Relaxed surfaces of Nb2Ti3Sn3 (P63/mcm)

Miller indices refer to the conventional cell with roughly a = 8.1 Å, c = 5.5 Å. A slab's termination, or an adsorbate's site, needn't be the most stable one. Unless it was free, the lattice is the bulk crystal's, which may come from another functional.

A (10-10) slab (8 Nb, 12 Sn and 12 Ti atoms), relaxed in RPBE with the first 12 atoms held:
32
Lattice="5.567 0 0 0 8.216 0 0 0 27.1714" pbc="T T F"
Ti 4.175 3.046 10.827
Ti 1.392 5.17 10.827
Sn 4.175 0.964 12.666
Ti 1.392 1.984 12.666
Ti 4.175 6.232 12.666
Sn 1.392 7.252 12.666
Ti 4.175 3.046 14.505
Ti 1.392 5.17 14.505
Nb 0 0 15.038
Nb 2.783 0 15.038
Sn 1.392 2.536 15.389
Sn 4.175 5.68 15.389
Sn 4.175 1.64 7.57
Sn 1.392 6.576 7.57
Ti 1.392 1.112 7.747
Ti 4.175 7.105 7.747
Nb 0 4.108 8.171
Nb 2.783 4.108 8.171
Sn 1.392 2.541 10.078
Sn 4.175 5.675 10.078
Nb 0 0 10.169
Nb 2.783 0 10.169
Sn 4.175 1.558 17.095
Sn 1.392 6.658 17.095
Nb 0 4.108 17.511
Nb 2.783 4.108 17.511
Ti 1.392 1.098 17.826
Ti 4.175 7.118 17.826
Ti 4.175 2.751 19.596
Ti 1.392 5.465 19.596
Sn 1.392 2.691 20.076
Sn 4.175 5.525 20.076

A (10-10) slab with Cl added as an adsorbate (1 Cl, 8 Nb, 12 Sn and 12 Ti atoms), relaxed in RPBE with the first 22 atoms held:
33
Lattice="5.567 0 0 0 8.216 0 0 0 27.1714" pbc="T T F"
Sn 4.175 1.64 6.32
Sn 1.392 6.576 6.32
Ti 1.392 1.112 6.497
Ti 4.175 7.105 6.497
Nb 0 4.108 6.921
Nb 2.783 4.108 6.921
Sn 1.392 2.541 8.828
Sn 4.175 5.675 8.828
Nb 0 0 8.919
Nb 2.783 0 8.919
Ti 4.175 3.046 9.577
Ti 1.392 5.17 9.577
Sn 4.175 0.964 11.416
Ti 1.392 1.984 11.416
Ti 4.175 6.232 11.416
Sn 1.392 7.252 11.416
Ti 4.175 3.046 13.255
Ti 1.392 5.17 13.255
Nb 0 0 13.788
Nb 2.783 0 13.788
Sn 1.392 2.536 14.139
Sn 4.175 5.68 14.139
Sn 4.152 1.573 15.756
Sn 1.414 6.643 15.756
Nb 2.783 4.108 16.17
Nb 0 4.108 16.332
Ti 1.41 1.102 16.73
Ti 4.157 7.114 16.731
Ti 4.528 2.306 18.33
Ti 1.035 5.908 18.33
Cl 5.566 0.001 18.721
Sn 1.714 3.096 18.808
Sn 3.851 5.12 18.808

A (10-10) slab with Cl added as an adsorbate (1 Cl, 8 Nb, 12 Sn and 12 Ti atoms), relaxed in RPBE with the first 22 atoms held:
33
Lattice="5.567 0 0 0 8.216 0 0 0 27.1714" pbc="T T F"
Sn 1.392 2.691 5.846
Sn 4.175 5.525 5.846
Ti 4.175 2.751 6.325
Ti 1.392 5.465 6.325
Ti 1.392 1.098 8.096
Ti 4.175 7.118 8.096
Nb 0 4.108 8.411
Nb 2.783 4.108 8.411
Sn 4.175 1.558 8.826
Sn 1.392 6.658 8.826
Sn 1.392 2.536 10.532
Sn 4.175 5.68 10.532
Nb 0 0 10.884
Nb 2.783 0 10.884
Ti 4.175 3.046 11.416
Ti 1.392 5.17 11.416
Sn 4.175 0.964 13.255
Ti 1.392 1.984 13.255
Ti 4.175 6.232 13.255
Sn 1.392 7.252 13.255
Ti 4.175 3.046 15.094
Ti 1.392 5.17 15.094
Nb 0.01 0.01 15.718
Nb 2.773 0.01 15.718
Sn 1.392 2.562 15.85
Sn 4.175 5.67 15.892
Nb 2.788 4.037 17.849
Nb 5.562 4.037 17.849
Sn 1.392 6.584 17.907
Ti 1.392 1.102 18.164
Sn 4.175 1.509 18.323
Ti 4.175 6.935 18.369
Cl 4.175 4.955 19.886

A (10-10) slab with OH added as an adsorbate (1 H, 8 Nb, 1 O, 12 Sn and 12 Ti atoms), relaxed in RPBE with the first 22 atoms held:
34
Lattice="5.567 0 0 0 8.216 0 0 0 27.1714" pbc="T T F"
Sn 1.392 2.691 5.846
Sn 4.175 5.525 5.846
Ti 4.175 2.751 6.325
Ti 1.392 5.465 6.325
Ti 1.392 1.098 8.096
Ti 4.175 7.118 8.096
Nb 0 4.108 8.411
Nb 2.783 4.108 8.411
Sn 4.175 1.558 8.826
Sn 1.392 6.658 8.826
Sn 1.392 2.536 10.532
Sn 4.175 5.68 10.532
Nb 0 0 10.884
Nb 2.783 0 10.884
Ti 4.175 3.046 11.416
Ti 1.392 5.17 11.416
Sn 4.175 0.964 13.255
Ti 1.392 1.984 13.255
Ti 4.175 6.232 13.255
Sn 1.392 7.252 13.255
Ti 4.175 3.046 15.094
Ti 1.392 5.17 15.094
Nb 2.796 8.201 15.718
Nb 5.555 8.201 15.719
Sn 4.175 5.655 15.848
Sn 1.392 2.54 15.891
Nb 0.004 4.179 17.846
Nb 2.78 4.179 17.846
Sn 4.175 1.616 17.87
Ti 4.175 7.084 18.178
Ti 1.392 1.385 18.42
Sn 1.392 6.743 18.354
O 1.392 3.227 19.412
H 1.393 3.47 20.351

A (10-10) slab with OH added as an adsorbate (1 H, 8 Nb, 1 O, 12 Sn and 12 Ti atoms), relaxed in RPBE with the first 22 atoms held:
34
Lattice="5.567 0 0 0 8.216 0 0 0 27.1714" pbc="T T F"
Sn 4.175 1.64 6.32
Sn 1.392 6.576 6.32
Ti 1.392 1.112 6.497
Ti 4.175 7.105 6.497
Nb 0 4.108 6.921
Nb 2.783 4.108 6.921
Sn 1.392 2.541 8.828
Sn 4.175 5.675 8.828
Nb 0 0 8.919
Nb 2.783 0 8.919
Ti 4.175 3.046 9.577
Ti 1.392 5.17 9.577
Sn 4.175 0.964 11.416
Ti 1.392 1.984 11.416
Ti 4.175 6.232 11.416
Sn 1.392 7.252 11.416
Ti 4.175 3.046 13.255
Ti 1.392 5.17 13.255
Nb 0 0 13.788
Nb 2.783 0 13.788
Sn 1.392 2.536 14.139
Sn 4.175 5.68 14.139
Sn 1.476 6.602 15.711
Sn 4.132 1.568 15.797
Nb 2.796 4.095 16.193
Nb 5.545 4.137 16.27
Ti 4.265 7.139 16.678
Ti 1.339 0.999 16.764
O 0.23 7.917 18.203
Ti 4.367 2.695 18.295
Ti 0.881 5.934 18.293
Sn 1.543 3.077 18.781
Sn 3.655 5.341 18.858
H 5.387 0.079 19.001

A (10-10) slab with OH added as an adsorbate (1 H, 8 Nb, 1 O, 12 Sn and 12 Ti atoms), relaxed in RPBE with the first 22 atoms held:
34
Lattice="5.567 0 0 0 8.216 0 0 0 27.1714" pbc="T T F"
Sn 1.392 2.691 5.846
Sn 4.175 5.525 5.846
Ti 4.175 2.751 6.325
Ti 1.392 5.465 6.325
Ti 1.392 1.098 8.096
Ti 4.175 7.118 8.096
Nb 0 4.108 8.411
Nb 2.783 4.108 8.411
Sn 4.175 1.558 8.826
Sn 1.392 6.658 8.826
Sn 1.392 2.536 10.532
Sn 4.175 5.68 10.532
Nb 0 0 10.884
Nb 2.783 0 10.884
Ti 4.175 3.046 11.416
Ti 1.392 5.17 11.416
Sn 4.175 0.964 13.255
Ti 1.392 1.984 13.255
Ti 4.175 6.232 13.255
Sn 1.392 7.252 13.255
Ti 4.175 3.046 15.094
Ti 1.392 5.17 15.094
Nb 2.81 0.001 15.712
Nb 5.54 0.004 15.717
Sn 4.178 5.684 15.829
Sn 1.391 2.507 15.939
Nb 0.036 4.241 17.755
Nb 2.744 4.245 17.752
Sn 4.168 1.723 17.888
Ti 4.174 7.182 18.145
Sn 1.392 6.792 18.225
Ti 1.382 1.436 18.695
O 1.305 1.741 20.475
H 0.976 2.113 21.301

A (10-10) slab (8 Nb, 12 Sn and 12 Ti atoms), relaxed in RPBE with the first 22 atoms held:
32
Lattice="5.567 0 0 0 8.216 0 0 0 27.1714" pbc="T T F"
Sn 1.392 2.691 5.846
Sn 4.175 5.525 5.846
Ti 4.175 2.751 6.325
Ti 1.392 5.465 6.325
Ti 1.392 1.098 8.096
Ti 4.175 7.118 8.096
Nb 0 4.108 8.411
Nb 2.783 4.108 8.411
Sn 4.175 1.558 8.826
Sn 1.392 6.658 8.826
Sn 1.392 2.536 10.532
Sn 4.175 5.68 10.532
Nb 0 0 10.884
Nb 2.783 0 10.884
Ti 4.175 3.046 11.416
Ti 1.392 5.17 11.416
Sn 4.175 0.964 13.255
Ti 1.392 1.984 13.255
Ti 4.175 6.232 13.255
Sn 1.392 7.252 13.255
Ti 4.175 3.046 15.094
Ti 1.392 5.17 15.094
Nb 0 0 15.753
Nb 2.783 0 15.753
Sn 1.392 2.543 15.845
Sn 4.175 5.674 15.845
Nb 0 4.109 17.755
Nb 2.783 4.109 17.755
Ti 1.392 1.112 18.178
Ti 4.175 7.107 18.177
Sn 4.175 1.641 18.355
Sn 1.392 6.578 18.357
